Relaxed point defects in KTe4 (P21/c)

Each is one defect in a periodic cell, named by the atoms that it adds and removes. Nearby atoms may have rearranged, and its site needn't be the most stable one. Unless it was free, the lattice is the bulk crystal's, which may come from another functional.

One interstitial H atom (HK4Te16, net moment 1 μB), relaxed in r2SCAN with the lattice free:
21
Lattice="-0.0142 -7.1907 -0.0038 -7.7329 -0.0154 -0.2677 -7.151 -14.4027 -14.5515" pbc="T T T"
Te -8.339 -20.746 -14.327
Te -11.54 -19.479 -13.672
K -8.555 -17.074 -12.754
Te -12.074 -14.927 -12.657
Te -12.413 -17.92 -11.544
Te -9.512 -14.378 -10.586
Te -10.074 -11.277 -9.379
K -5.973 -13.511 -9.342
Te -10.638 -8.607 -8.529
Te -6.291 -9.885 -7.759
Te -8.311 -11.685 -7.092
Te -3.947 -13.021 -6.359
Te -4.525 -10.37 -5.466
K -8.694 -8.132 -5.513
Te -5.127 -7.254 -4.306
Te -2.305 -3.67 -3.252
H -7.981 -8.567 -2.316
K -6.375 -4.611 -2.18
Te -2.996 -6.798 -2.063
Te -3.476 -2.274 -1.172
Te -6.937 -0.976 -1.026
